Relaxed structures from a DFT study of one NH3 molecule in hydrogenated amorphous silicon carbonitride (SiCN:H) with 21% H (modelled as Si46N32C26H28)

They can include metastable forms, forms that only their symmetry keeps from distorting, and reference structures, such as a clean host or a free molecule. Many lattices were held, and may come from another functional. Learned potentials proposed many of the starting structures, and made any amorphous part.

A cell of the film with one added NH3 (26 C, 31 H, 33 N and 46 Si atoms), relaxed in r2SCAN+rVV10:
136
Lattice="11.2932 -0.0652 0.0186 -0.0687 11.1147 0.2766 0.0202 0.2723 11.0325" pbc="T T T"
N 8.835 1.569 0.215
C 5.496 1.432 0.422
N 8.244 5.788 0.439
Si 1.486 2.761 0.479
N 2.685 10.973 0.544
Si 6.965 9.132 0.63
C 5.283 9.83 0.716
Si 9.922 2.871 0.824
C 4.582 4.494 0.843
H 10.535 7.152 0.811
Si 2.949 5.468 0.914
N 11.095 10.865 0.909
N 10.969 6.295 1.152
Si 4.392 8.238 1.156
H 1.601 8.272 1.274
H 9.204 8.944 1.309
C 8.55 9.834 1.338
C 6.044 7.344 1.408
N 0.13 2.324 1.493
Si 4.594 2.736 1.496
C 2.84 2.255 1.574
Si 5.751 0.119 1.765
H 0.183 8.941 1.756
Si 2.82 0.467 1.93
Si 5.686 5.377 1.94
Si 8.433 5.352 2.132
N 0.972 8.364 2.078
Si 0.032 0.705 2.176
C 9.64 3.92 2.332
H 10.656 4.3 2.272
N 7.036 4.382 2.35
H 2.508 2.756 2.494
N 7.072 0.368 2.682
Si 0.407 6.55 2.706
N 3.617 8.334 2.722
H 1.482 8.944 2.749
C 2.265 5.824 2.773
N 1.459 0.118 2.931
Si 8.447 10.715 3.049
N 8.076 6.846 3.092
C 4.225 11.121 3.134
C 5.082 2.749 3.322
H 11.244 5.192 3.292
Si 6.358 7.34 3.296
C 9.947 0.738 3.372
C 5.074 5.986 3.509
Si 9.785 2.625 3.7
Si 6.859 3.245 3.663
Si 3.518 6.877 3.66
H 1.746 3.245 3.867
Si 4.171 9.476 3.872
C 10.702 7.391 4.136
N 5.822 8.812 4.148
Si 2.139 4.617 4.236
Si 4.622 1.175 4.268
Si 4.826 4.338 4.343
H 11.093 8.401 4.328
N 8.214 2.544 4.35
Si 8.869 7.63 4.41
C 8.576 9.572 4.635
Si 1.803 11.05 4.922
N 6.316 4.142 5.01
N 2.859 9.652 5.069
Si 6.779 9.807 5.241
C 3.017 1.263 5.281
N 1.043 5.208 5.332
C 5.909 0.31 5.369
H 2.594 2.26 5.357
N 10.518 3.015 5.383
N 3.52 4.487 5.396
Si 9.718 10.975 5.37
N 3.462 7.154 5.453
H 6.712 1.021 5.584
Si 0.034 6.581 5.595
N 7.882 6.797 5.667
H 0.286 0.967 6.007
Si 8.871 2.639 5.954
Si 7.039 5.242 5.988
C 0.226 11.017 5.975
H 3.249 0.958 6.314
Si 2.608 8.43 6.272
N 8.929 0.863 6.409
Si 0.261 4.119 6.399
H 7.584 7.484 6.367
Si 3.881 5.837 6.541
N 8.182 4.1 6.577
C 0.883 7.88 6.585
H 6.763 9.178 6.598
H 5.358 11.227 6.618
H 0.12 8.636 6.792
H 0.401 10.48 6.915
N 5.665 5.737 7.027
C 10.688 5.542 7.118
Si 9.236 4.71 7.728
N 1.172 3.61 7.947
Si 0.814 6.567 7.875
H 6.838 7.821 8.026
Si 8.883 1.056 8.139
C 2.685 6.019 8.079
C 3.183 8.847 8.074
H 4.283 8.887 8.172
C 9.666 2.776 8.291
Si 6.601 6.407 8.323
H 2.838 9.87 8.294
H 4.542 3.375 8.366
H 6.498 0.958 8.551
N 8.203 5.688 8.697
N 7.357 1.2 9.042
Si 2.502 4.428 8.969
H 4.322 0.385 9.149
Si 11.276 3.028 9.142
H 9.009 2.926 9.151
N 4.168 3.804 9.217
H 10.459 10.596 9.213
Si 2.583 7.523 9.339
N 9.614 11.073 9.522
C 0.683 7.189 9.578
H 8.132 8.804 9.591
H 1.067 10.627 9.626
H 0.004 8.048 9.67
N 5.896 6.205 9.858
N 1.07 2.082 10.085
Si 5.415 4.55 10.228
Si 8.437 4.904 10.22
N 7.03 3.79 10.309
N 7.433 8.535 10.272
C 10.293 4.305 10.383
Si 1.224 0.415 10.522
H 4.361 7.013 10.543
Si 4.429 0.345 10.632
Si 7.18 2.091 10.562
C 1.791 4.752 10.826
Si 0.214 5.77 10.755
Si 6.979 7.05 10.945
Si 9.564 0.22 10.992
C 3.429 7.394 11.022

A cell of the film with one added NH3 (26 C, 31 H, 33 N and 46 Si atoms), relaxed in r2SCAN+rVV10:
136
Lattice="11.2932 -0.0652 0.0186 -0.0687 11.1147 0.2766 0.0202 0.2723 11.0325" pbc="T T T"
N 8.835 1.561 0.229
Si 1.481 2.756 0.433
C 5.592 1.388 0.505
N 8.22 5.73 0.455
N 2.708 10.998 0.527
Si 6.973 9.058 0.713
C 5.289 9.781 0.738
Si 9.918 2.874 0.825
C 4.592 4.459 0.835
Si 2.948 5.439 0.904
N 11.119 10.886 0.923
H 10.899 7.318 0.965
N 11.179 6.365 1.193
Si 4.327 8.208 1.173
H 9.27 8.973 1.308
C 8.578 9.832 1.326
C 6.001 7.312 1.422
N 0.138 2.348 1.476
C 2.847 2.258 1.546
Si 4.62 2.712 1.527
Si 5.756 0.042 1.828
Si 2.809 0.471 1.923
Si 5.657 5.334 1.971
Si 8.385 5.32 2.148
Si 0.049 0.732 2.178
H 10.6 4.239 2.219
C 9.583 3.894 2.336
N 7.006 4.355 2.415
H 2.509 2.781 2.454
N 3.472 8.319 2.7
C 2.258 5.744 2.805
Si 0.393 6.242 2.802
N 1.461 0.146 2.939
Si 8.561 10.656 3.045
N 8.066 6.845 3.07
C 4.204 11.125 3.145
N 6.953 11.108 3.2
Si 6.326 7.315 3.297
C 9.943 0.778 3.362
C 5.082 2.741 3.362
H 11.2 4.943 3.394
C 5.026 5.973 3.518
Si 3.463 6.875 3.667
Si 9.739 2.651 3.773
Si 6.873 3.249 3.782
Si 4.09 9.454 3.833
H 1.755 3.212 3.934
C 10.763 7.345 4.035
N 5.746 8.8 4.022
H 11.184 8.362 4.068
Si 4.57 1.192 4.303
Si 2.174 4.573 4.304
Si 4.812 4.333 4.379
Si 8.886 7.636 4.374
N 8.213 2.537 4.484
C 8.653 9.552 4.604
Si 6.745 10.014 4.838
Si 1.793 11.057 4.919
N 6.282 4.164 5.077
N 2.871 9.68 5.083
C 2.982 1.266 5.315
N 1.081 5.267 5.342
C 5.87 0.351 5.378
H 2.547 2.252 5.429
N 10.578 3.055 5.353
Si 9.731 11 5.366
N 3.529 4.477 5.459
N 3.451 7.168 5.455
H 6.658 1.076 5.618
Si 0.1 6.668 5.576
N 7.823 6.892 5.639
H 0.283 1.004 5.964
Si 7.032 5.32 5.976
C 0.227 11.046 5.963
H 7.312 7.665 6.093
Si 9.025 2.697 6.192
H 6.607 9.179 6.172
H 3.229 0.925 6.333
Si 2.642 8.471 6.286
N 8.982 0.855 6.443
Si 0.247 4.192 6.399
N 8.254 4.286 6.485
Si 3.883 5.867 6.561
C 0.914 7.966 6.577
H 5.336 11.152 6.602
H 0.155 8.726 6.772
H 0.4 10.547 6.923
N 5.655 5.791 7.033
C 10.704 5.679 7.064
H 7.247 9.683 7.183
Si 9.249 4.887 7.687
H 8.714 9.21 7.722
N 1.149 3.686 7.946
Si 0.826 6.639 7.861
C 9.687 3.029 8.046
H 6.685 7.872 8.046
N 7.932 9.818 7.992
Si 8.587 0.385 8.063
C 2.686 6.058 8.084
C 3.216 8.867 8.099
H 4.317 8.878 8.203
H 4.522 3.413 8.322
Si 6.585 6.45 8.33
H 2.893 9.896 8.319
H 6.411 1.097 8.567
H 8.837 2.774 8.686
N 8.204 5.799 8.719
H 7.53 9.364 8.844
N 7.313 1.09 9.05
Si 2.483 4.454 8.954
Si 11.213 3.051 9.08
H 4.407 0.414 9.185
N 4.153 3.804 9.194
H 10.535 10.668 9.257
Si 2.589 7.538 9.356
C 0.68 7.22 9.575
H 1.072 10.611 9.636
N 9.677 11.118 9.569
H 0.024 8.09 9.71
N 5.882 6.191 9.862
N 1.039 2.084 10.036
N 7.027 3.757 10.231
Si 5.407 4.531 10.205
Si 8.44 4.885 10.182
H 8.544 8.461 10.194
N 7.536 8.468 10.344
C 10.28 4.306 10.4
Si 1.232 0.424 10.513
H 4.357 6.978 10.547
Si 7.222 2.071 10.554
Si 4.467 0.332 10.667
Si 0.238 5.788 10.746
C 1.796 4.75 10.802
Si 9.606 0.238 11.01
Si 6.942 6.981 10.989
C 3.43 7.36 11.023

A cell of the film with one added NH3 (26 C, 31 H, 33 N and 46 Si atoms), relaxed in r2SCAN+rVV10:
136
Lattice="11.2932 -0.0652 0.0186 -0.0687 11.1147 0.2766 0.0202 0.2723 11.0325" pbc="T T T"
N 8.838 1.584 0.199
C 5.497 1.484 0.443
N 8.263 5.923 0.426
N 2.671 11.053 0.503
Si 1.486 2.843 0.568
Si 6.914 9.201 0.588
C 5.227 9.878 0.685
Si 9.898 2.905 0.793
N 11.093 10.925 0.844
C 4.55 4.557 0.875
Si 2.951 5.577 1.028
H 10.932 7.46 1.016
N 11.23 6.513 1.238
Si 4.31 8.302 1.156
H 9.185 8.93 1.177
C 8.543 9.825 1.258
C 5.992 7.402 1.403
N 0.088 2.372 1.527
Si 4.557 2.79 1.515
C 2.82 2.268 1.624
Si 5.713 0.119 1.74
Si 2.792 0.472 1.91
Si 5.611 5.479 1.942
Si 0.007 0.706 2.125
Si 8.333 5.407 2.093
C 9.456 3.931 2.237
H 10.493 4.247 2.271
N 6.941 4.45 2.278
H 2.512 2.744 2.562
N 7.034 0.231 2.666
N 3.534 8.384 2.732
Si 0.414 6.27 2.834
N 1.422 0.116 2.896
C 2.292 5.853 2.887
Si 8.431 10.629 2.984
N 8.031 6.871 3.103
C 4.199 11.135 3.121
H -0.011 4.931 3.182
C 9.872 0.703 3.26
Si 6.323 7.398 3.286
C 5.004 2.806 3.354
Si 9.531 2.542 3.461
C 5.035 6.061 3.526
Si 6.753 3.313 3.564
Si 3.496 6.962 3.732
H 1.874 3.27 3.948
Si 4.129 9.501 3.881
C 10.749 7.289 4.106
H 11.211 8.289 4.131
Si 4.634 1.167 4.242
N 7.974 2.377 4.169
N 5.782 8.829 4.158
Si 2.264 4.64 4.329
Si 4.84 4.427 4.383
Si 8.9 7.61 4.395
C 8.583 9.55 4.605
N 6.389 4.275 4.907
Si 1.773 11.012 4.864
N 10.214 3.075 4.96
N 2.836 9.645 5.097
C 3.016 1.234 5.234
H 2.775 2.288 5.218
N 1.016 5.199 5.25
Si 6.779 9.803 5.221
Si 9.697 11.002 5.293
C 5.882 0.288 5.378
N 3.592 4.52 5.518
N 3.512 7.182 5.533
H 6.64 1 5.71
Si 8.679 2.605 5.705
Si 0.027 6.582 5.676
N 8.034 6.748 5.699
H 1.274 2.01 5.813
H 0.178 9.569 5.835
C 0.168 10.67 5.835
Si 11.251 3.988 5.906
Si 7.118 5.239 5.998
H 3.235 0.968 6.281
Si 2.591 8.421 6.335
N 8.979 0.961 6.365
H 7.931 7.366 6.511
N 0.855 2.58 6.553
N 8.111 3.941 6.603
H 6.796 9.179 6.579
H 5.261 11.127 6.57
Si 4.003 5.898 6.651
C 0.946 7.691 6.71
H 0.318 10.915 6.898
H 0.152 2.001 7.023
C 10.626 5.333 6.981
N 5.772 5.722 7.039
H 1.554 2.889 7.25
H 0.29 8.321 7.317
Si 9.219 4.546 7.734
Si 0.992 6.013 7.9
H 6.937 7.801 8.014
Si 8.926 1.154 8.128
C 3.079 8.965 8.114
C 2.977 6.094 8.208
Si 6.672 6.399 8.34
H 4.171 9.066 8.254
H 2.658 9.965 8.296
C 9.779 2.812 8.421
H 6.525 1.091 8.495
H 4.548 3.451 8.462
N 1.248 4.252 8.462
N 8.246 5.635 8.667
N 7.377 1.32 9.003
H 4.328 0.501 9.124
H 10.417 10.579 9.173
Si 0.028 3.362 9.293
Si 2.71 4.635 9.306
Si 2.522 7.58 9.316
H 11.191 7.741 9.32
H 9.231 2.819 9.368
N 4.258 3.779 9.387
C 0.665 7.037 9.453
H 1.068 10.831 9.529
N 9.592 11.094 9.474
H 8.105 8.867 9.599
N 5.933 6.233 9.865
N 1.1 2.224 10.117
Si 8.48 4.987 10.247
N 7.343 8.611 10.214
Si 5.486 4.598 10.317
N 7.09 3.856 10.399
Si 1.218 0.53 10.487
C 10.304 4.427 10.492
Si 4.41 0.425 10.608
Si 7.19 2.147 10.563
H 4.296 7.072 10.553
Si 0.267 5.881 10.835
Si 9.565 0.236 10.947
Si 6.952 7.133 10.94
C 1.827 4.859 11.047
C 3.376 7.461 11.037

A cell of the film with one added NH3 (26 C, 31 H, 33 N and 46 Si atoms), relaxed in r2SCAN+rVV10:
136
Lattice="11.2932 -0.0652 0.0186 -0.0687 11.1147 0.2766 0.0202 0.2723 11.0325" pbc="T T T"
N 8.829 1.583 0.208
C 5.503 1.431 0.434
N 8.257 5.835 0.438
Si 1.477 2.756 0.492
N 2.678 10.985 0.539
Si 6.953 9.159 0.61
C 5.261 9.823 0.731
Si 9.91 2.873 0.809
C 4.568 4.481 0.841
Si 2.947 5.455 0.91
N 11.094 10.879 0.923
H 10.859 7.325 0.995
N 11.225 6.4 1.21
Si 4.341 8.234 1.165
H 9.209 8.962 1.275
C 8.546 9.844 1.313
C 6.003 7.328 1.413
N 0.112 2.339 1.517
Si 4.584 2.727 1.504
C 2.829 2.248 1.586
Si 5.742 0.108 1.774
Si 2.803 0.45 1.929
Si 5.651 5.384 1.934
H 10.603 4.288 2.138
Si 8.383 5.365 2.119
Si 0.036 0.687 2.177
C 9.595 3.938 2.295
N 7.005 4.386 2.331
H 2.504 2.746 2.509
N 7.06 0.318 2.713
N 3.536 8.324 2.722
C 2.274 5.752 2.827
Si 0.413 6.24 2.816
N 1.456 0.121 2.948
Si 8.46 10.705 3.029
N 8.062 6.852 3.083
C 4.213 11.118 3.137
C 5.075 2.745 3.333
Si 6.337 7.341 3.281
C 9.943 0.744 3.366
H 11.23 4.921 3.38
C 5.052 5.983 3.512
Si 6.854 3.248 3.644
Si 9.799 2.633 3.666
Si 3.495 6.875 3.673
H 1.79 3.191 3.937
Si 4.134 9.467 3.856
C 10.76 7.306 4.07
H 11.209 8.308 4.143
N 5.801 8.808 4.123
Si 4.615 1.165 4.278
N 8.223 2.558 4.312
Si 2.205 4.552 4.308
Si 4.843 4.34 4.356
Si 8.894 7.614 4.384
C 8.602 9.557 4.614
Si 1.804 11.037 4.926
N 6.346 4.156 4.992
N 2.877 9.652 5.091
Si 6.779 9.818 5.179
C 3.024 1.237 5.311
C 5.918 0.305 5.364
H 2.606 2.23 5.437
N 10.52 3.032 5.367
N 1.087 5.188 5.358
Si 9.722 10.99 5.361
N 3.569 4.456 5.454
N 3.491 7.141 5.464
H 6.723 1.015 5.574
Si 0.082 6.568 5.592
N 7.916 6.783 5.664
Si 8.866 2.644 5.91
H 0.282 0.986 5.972
Si 7.062 5.24 5.988
C 0.223 11.026 5.978
H 3.272 0.889 6.327
H 7.537 7.498 6.293
Si 2.653 8.424 6.28
N 8.928 0.893 6.411
Si 0.267 4.114 6.412
H 6.774 9.166 6.538
N 8.195 4.089 6.579
Si 3.905 5.834 6.562
C 0.926 7.876 6.554
H 0.214 8.694 6.619
H 5.385 11.206 6.619
H 0.393 10.544 6.949
N 5.687 5.729 7.029
C 10.693 5.553 7.106
H 8.575 9.02 7.437
H 10.198 8.903 7.643
Si 9.249 4.692 7.735
Si 0.82 6.588 7.875
N 1.177 3.616 7.953
H 6.809 7.823 8.026
C 2.689 6.028 8.086
H 9.236 7.647 8.065
N 9.303 8.67 8.064
C 3.201 8.846 8.087
Si 8.88 1.112 8.152
H 4.301 8.888 8.197
C 9.679 2.814 8.333
Si 6.604 6.406 8.329
H 2.853 9.869 8.299
H 4.55 3.395 8.352
H 6.463 1.199 8.46
N 8.217 5.7 8.689
N 7.322 1.263 9.004
Si 2.51 4.433 8.974
Si 0.003 3.107 9.145
H 4.329 0.391 9.154
H 9.044 2.946 9.213
N 4.178 3.811 9.21
H 9.761 10.208 9.21
Si 2.588 7.531 9.353
N 9.652 11.174 9.54
C 0.686 7.213 9.571
H 8.17 8.748 9.618
H 1.064 10.623 9.614
H 0.025 8.079 9.698
N 5.902 6.204 9.862
N 1.064 2.085 10.102
Si 5.417 4.554 10.234
Si 8.444 4.935 10.228
N 7.038 3.814 10.322
N 7.397 8.551 10.261
C 10.306 4.354 10.413
Si 1.204 0.395 10.513
Si 4.417 0.346 10.637
Si 7.173 2.108 10.554
H 4.357 6.994 10.555
C 1.796 4.746 10.823
Si 0.256 5.815 10.766
Si 9.58 0.242 10.991
Si 6.958 7.075 10.955
C 3.426 7.375 11.025

A cell of the film with one added NH3 (26 C, 31 H, 33 N and 46 Si atoms), relaxed in r2SCAN+rVV10:
136
Lattice="11.2932 -0.0652 0.0186 -0.0687 11.1147 0.2766 0.0202 0.2723 11.0325" pbc="T T T"
N 8.916 1.624 0.22
C 5.588 1.473 0.447
Si 1.563 2.798 0.505
N 8.342 5.876 0.451
Si 7.039 9.202 0.621
N 2.764 11.026 0.553
C 5.347 9.865 0.744
Si 9.995 2.915 0.822
C 4.653 4.523 0.854
Si 3.032 5.497 0.923
N 11.18 10.921 0.936
H 10.944 7.367 1.009
N 0.016 6.507 1.205
Si 4.427 8.276 1.178
H 9.295 9.002 1.288
C 8.633 9.885 1.326
C 6.088 7.369 1.427
N 0.198 2.381 1.529
Si 4.67 2.769 1.517
C 2.915 2.29 1.599
Si 5.828 0.15 1.787
Si 2.89 0.493 1.942
Si 5.737 5.426 1.948
Si 8.468 5.407 2.132
Si 0.122 0.73 2.191
H 10.688 4.33 2.151
C 9.681 3.98 2.308
N 7.09 4.428 2.344
H 2.589 2.788 2.522
N 7.147 0.361 2.725
N 3.622 8.366 2.735
C 2.359 5.794 2.841
Si 0.498 6.281 2.83
C 4.368 0.046 2.874
N 1.542 0.163 2.961
Si 8.546 10.747 3.042
N 8.148 6.894 3.096
C 5.161 2.787 3.346
Si 6.423 7.383 3.294
C 10.028 0.786 3.379
H 0.023 5.027 3.374
C 5.138 6.025 3.525
Si 9.885 2.675 3.678
Si 6.94 3.29 3.657
Si 3.58 6.917 3.687
H 1.877 3.232 3.95
Si 4.22 9.51 3.87
C 10.846 7.346 4.084
H 0.001 8.414 4.138
N 5.887 8.85 4.136
Si 4.702 1.207 4.291
N 8.308 2.6 4.325
Si 2.291 4.594 4.321
Si 4.929 4.382 4.369
Si 8.98 7.655 4.397
C 8.689 9.598 4.627
Si 1.89 11.08 4.939
N 6.431 4.198 5.005
N 2.963 9.695 5.104
Si 6.865 9.859 5.194
C 3.111 1.279 5.325
C 6.005 0.347 5.377
N 10.606 3.074 5.38
N 1.173 5.229 5.371
Si 9.808 11.032 5.375
H 2.694 2.273 5.452
N 3.655 4.498 5.467
N 3.575 7.183 5.477
H 6.811 1.057 5.585
Si 0.167 6.608 5.606
N 8.002 6.824 5.677
Si 8.952 2.686 5.923
H 0.369 1.029 5.985
Si 7.147 5.281 6.002
C 0.309 11.069 5.991
H 3.359 0.93 6.34
H 7.623 7.54 6.307
Si 2.737 8.467 6.293
H 5.542 0.136 6.356
N 9.014 0.935 6.424
Si 0.353 4.155 6.425
N 8.28 4.13 6.592
Si 3.989 5.876 6.575
C 1.009 7.919 6.567
H 0.295 8.737 6.623
H 6.86 9.207 6.552
N 5.772 5.771 7.042
H 0.479 10.586 6.962
C 10.778 5.595 7.12
H 8.691 9.064 7.432
Si 9.335 4.732 7.748
H 10.306 8.897 7.693
Si 0.904 6.632 7.888
N 1.263 3.657 7.966
H 6.896 7.864 8.039
C 2.773 6.07 8.099
H 9.293 7.674 8.084
N 9.389 8.695 8.083
C 3.287 8.888 8.1
Si 8.967 1.153 8.165
H 4.387 8.928 8.209
C 9.765 2.855 8.347
Si 6.689 6.448 8.341
H 2.94 9.911 8.312
H 4.635 3.436 8.366
H 6.551 1.248 8.469
N 8.302 5.74 8.701
N 7.408 1.304 9.017
Si 2.595 4.476 8.986
H 4.415 0.432 9.167
H 9.13 2.988 9.226
Si 0.09 3.149 9.158
N 4.263 3.853 9.223
H 9.845 10.248 9.225
Si 2.674 7.573 9.366
C 0.771 7.256 9.585
H 8.256 8.786 9.629
H 1.151 10.665 9.627
N 9.739 11.214 9.552
H 0.114 8.123 9.716
N 5.987 6.246 9.875
N 1.15 2.126 10.115
Si 5.502 4.596 10.247
Si 8.529 4.976 10.241
N 7.123 3.855 10.334
N 7.483 8.593 10.273
C 10.391 4.396 10.426
Si 1.291 0.437 10.526
Si 4.503 0.388 10.65
Si 7.259 2.15 10.566
H 4.443 7.036 10.569
C 1.881 4.789 10.836
Si 0.341 5.857 10.78
Si 9.667 0.283 11.004
Si 7.043 7.117 10.969
C 3.512 7.417 11.039

A cell of the film with one added NH3 (26 C, 31 H, 33 N and 46 Si atoms), relaxed in r2SCAN+rVV10:
136
Lattice="11.2932 -0.0652 0.0186 -0.0687 11.1147 0.2766 0.0202 0.2723 11.0325" pbc="T T T"
N 8.793 1.533 0.207
C 5.479 1.38 0.438
N 8.207 5.795 0.429
N 2.675 10.959 0.446
Si 1.395 2.718 0.525
Si 6.931 9.106 0.618
Si 9.86 2.827 0.817
C 4.516 4.427 0.831
C 5.243 9.761 0.752
Si 2.896 5.405 0.912
N 11.07 10.868 0.888
H 10.875 7.314 0.991
N 11.174 6.365 1.211
Si 4.303 8.18 1.163
H 9.188 8.917 1.274
C 8.519 9.795 1.31
C 5.961 7.271 1.403
Si 4.535 2.672 1.492
C 2.777 2.183 1.571
N 0.055 2.322 1.583
Si 5.71 0.052 1.778
Si 2.754 0.378 1.869
Si 5.6 5.336 1.922
H 10.541 4.257 2.128
Si 8.328 5.326 2.111
Si 11.278 0.562 2.162
C 9.535 3.907 2.289
N 6.953 4.341 2.314
H 2.462 2.646 2.517
N 7.023 0.274 2.715
N 3.486 8.274 2.713
C 2.221 5.7 2.821
Si 0.361 6.194 2.818
Si 8.42 10.655 3.026
N 8.007 6.802 3.089
C 4.161 11.06 3.106
N 1.342 11.153 3.174
C 5.032 2.699 3.318
Si 6.286 7.291 3.277
C 9.898 0.689 3.353
H 11.176 4.874 3.376
C 4.994 5.937 3.499
Si 9.763 2.579 3.639
Si 6.813 3.205 3.628
Si 3.436 6.825 3.664
Si 4.089 9.416 3.847
H 1.732 3.148 3.933
C 10.716 7.261 4.069
H 11.165 8.264 4.142
N 5.749 8.754 4.121
Si 4.569 1.113 4.235
N 8.181 2.514 4.293
Si 4.796 4.291 4.343
Si 2.152 4.507 4.304
Si 8.848 7.571 4.382
C 8.55 9.505 4.611
Si 1.75 10.977 4.873
N 6.305 4.128 4.968
N 2.825 9.6 5.083
C 2.972 1.185 5.247
Si 6.729 9.751 5.195
C 5.864 0.256 5.339
N 10.479 2.981 5.349
Si 9.666 10.937 5.342
H 2.564 2.177 5.409
N 3.523 4.399 5.447
N 1.042 5.152 5.359
H 6.67 0.969 5.537
N 3.405 7.08 5.454
Si 0.023 6.529 5.601
N 7.897 6.744 5.667
Si 8.822 2.602 5.889
C 0.172 10.958 5.942
H 0.241 0.9 5.995
Si 7.022 5.203 5.974
H 3.265 0.813 6.236
Si 2.58 8.371 6.272
N 8.89 0.853 6.394
Si 0.212 4.062 6.394
H 7.647 7.428 6.389
N 8.147 4.044 6.56
Si 3.852 5.779 6.553
C 0.848 7.836 6.588
H 6.715 9.117 6.551
H 5.331 11.176 6.599
H 0.076 8.58 6.802
H 0.31 10.386 6.866
N 5.641 5.69 7.017
C 10.647 5.49 7.107
Si 9.191 4.648 7.724
Si 0.774 6.515 7.878
H 1.716 1.568 8.01
N 1.114 3.531 7.956
H 6.801 7.776 8.012
H 1.912 11.067 8.001
Si 8.841 1.047 8.132
C 2.637 5.954 8.086
H 4.341 8.476 8.086
C 3.256 8.698 8.064
C 9.611 2.77 8.331
H 4.509 3.412 8.314
Si 6.569 6.362 8.317
H 3.21 9.753 8.34
N 2.122 0.703 8.397
H 3.128 0.879 8.434
H 6.454 0.946 8.54
N 8.164 5.643 8.682
N 7.312 1.185 9.032
Si 2.454 4.376 8.992
H 4.544 0.263 9.163
H 8.95 2.902 9.191
Si 11.197 3.044 9.194
N 4.127 3.743 9.206
H 10.402 10.55 9.198
Si 2.547 7.458 9.353
N 9.572 11.058 9.501
C 0.641 7.157 9.566
H 8.106 8.749 9.616
H -0.017 8.028 9.668
N 5.852 6.156 9.847
H 0.761 10.234 9.888
N 0.904 2.085 10.162
Si 5.372 4.502 10.227
Si 8.393 4.892 10.222
N 7.352 8.508 10.248
N 6.992 3.763 10.32
Si 1.219 0.349 10.352
C 10.246 4.324 10.417
Si 4.443 0.284 10.646
Si 7.146 2.059 10.562
H 4.312 6.937 10.556
C 1.739 4.7 10.833
Si 0.202 5.777 10.771
Si 6.91 7.025 10.938
C 3.383 7.321 11.026
Si 9.494 11.303 11.257

A cell of the film with one added NH3 (26 C, 31 H, 33 N and 46 Si atoms), relaxed in r2SCAN+rVV10:
136
Lattice="11.2786 -0.0256 -0.1867 -0.0251 11.1966 0.0234 -0.1869 0.023 10.8884" pbc="T T T"
N 6.583 1.034 0.205
Si 1.902 2.64 0.216
H 0.104 6.079 0.204
Si 4.718 0.857 0.318
Si 3.653 5.733 0.254
Si 7.073 5.433 0.469
H 2.44 8.027 0.485
C 0.856 1.103 0.621
Si 0.44 4.669 0.571
C 3.463 7.681 0.708
H 1.55 0.293 0.912
Si 9.091 2.944 0.903
N 7.679 3.899 1
C 2.295 4.433 1.013
Si 6.958 8.317 1.03
N 7.684 9.924 1.004
H 5.184 4.144 1.053
C 5.258 5.251 1.116
N 10.454 3.965 1.387
N 7.797 6.823 1.397
H 10.57 10.359 1.416
Si 10.739 0.639 1.617
H 0.056 7.951 1.727
H 4.534 0.968 1.773
H 7.163 3.657 1.846
Si 7.506 0.2 1.864
C 8.96 1.366 1.958
H 1.293 7.002 2.295
N 5.794 8.484 2.278
H 2.553 1.295 2.359
Si 4.094 8.213 2.418
N 0.662 7.779 2.536
H 1.26 8.609 2.659
Si 2.638 3.937 2.784
Si 10.493 4.494 3.032
Si 5.192 5.472 2.993
C 2.719 2.086 3.082
Si 8.131 6.406 3.089
N 9.889 6.118 3.257
H 9.314 9.111 3.37
N 3.379 9.57 3.381
C -0.04 1.071 3.505
N 6.952 5.121 3.467
N 4.14 6.875 3.471
H 3.651 1.891 3.605
Si 9.564 1.796 3.705
C 0.998 4.201 3.74
N 4.085 4.341 3.68
C 6.747 10.781 3.673
Si 6.599 8.827 3.8
N 9.319 3.52 3.886
Si 10.897 7.395 3.915
Si 1.178 2.298 4.067
C 10.061 9.036 4.178
Si 4.775 10.419 4.298
H 7.074 2.728 4.437
C 7.682 7.499 4.5
Si 10.77 10.774 4.524
Si 7.766 4.017 4.605
H 5.494 2.937 5.112
Si 4.305 7.399 5.128
C 5.387 8.893 5.121
Si 2.565 9.631 5.052
C 9.409 0.712 5.208
N 0.823 6.889 5.16
H 5.948 1.23 5.338
Si 1.146 5.177 5.296
Si 7.706 -0.003 5.371
Si 4.196 4.637 5.412
H 10.528 3.777 5.452
C 3.647 11.157 5.535
Si 8.949 8.285 5.636
N 5.187 6.012 5.683
C 0.966 10.417 5.676
N 1.356 2.132 5.764
H 4.079 2.428 5.912
C 4.929 3.122 6.033
Si 6.85 6.383 5.987
Si 2.055 0.636 6.102
N 6.608 1.086 6.101
C 11.098 4.422 6.136
N 2.698 5.044 6.094
C 2.933 8.136 6.129
C 7.854 4.846 6.332
N 9.717 7.066 6.507
C 7.949 9.705 6.496
Si 6.257 9.007 6.701
Si 1.355 7.467 6.785
Si 9.69 5.416 6.852
Si 9.779 1.015 7.035
H 3.532 8.542 6.96
Si 0.714 3.039 7.084
Si 5.91 2.172 7.27
Si 4.002 10.996 7.337
N 6.647 7.455 7.353
H 8.454 1.294 7.555
Si 0.62 10.259 7.569
N 5.107 9.764 7.69
N 10.782 2.172 7.775
N 10.255 10.719 7.813
C 2.185 0.181 7.933
Si 2.62 5.009 7.873
N 1.368 6.166 7.938
N 0.65 8.603 7.873
H 11.044 8.214 8.054
C 4.651 1.278 8.183
C 2.163 3.279 8.185
Si 8.668 10.009 8.194
Si 7.74 4.376 8.256
N 9.456 4.548 8.45
N 6.983 2.786 8.497
Si 2.981 1.722 8.744
H 5.391 9.812 8.655
H 1.058 6.507 8.843
H 4.352 6.395 8.926
H 5.148 0.788 9.018
Si 7.213 7.474 8.985
N 8.69 8.471 9.024
Si 10.206 3.136 9.098
H 1.633 3.578 9.097
H 3.449 8.608 9.136
C 3.808 5.491 9.244
H 5.992 5.681 9.234
N 7.614 11.075 9.22
H 4.533 4.662 9.299
C 7.062 5.668 9.479
Si 7.536 1.577 9.688
H 9.041 8.577 9.98
N 9.047 2.349 10.166
N 0.337 3.528 10.222
C 6.125 8.406 10.188
Si 4.289 8.753 10.343
H 0.37 0.867 10.475
N 3.192 1.858 10.496
Si 6.532 10.36 10.46
N 4.695 10.448 10.677
